Relaxed crystal structures

Pa3Sb4 (I-43d), relaxed in r2SCAN:
{"group": "I-43d", "cell": {"a": 9.208}, "sites": [["Sb", "16c", 0.0791, 0.0791, 0.0791], ["Pa", "12a", 0.375, 0, 0.25]]}
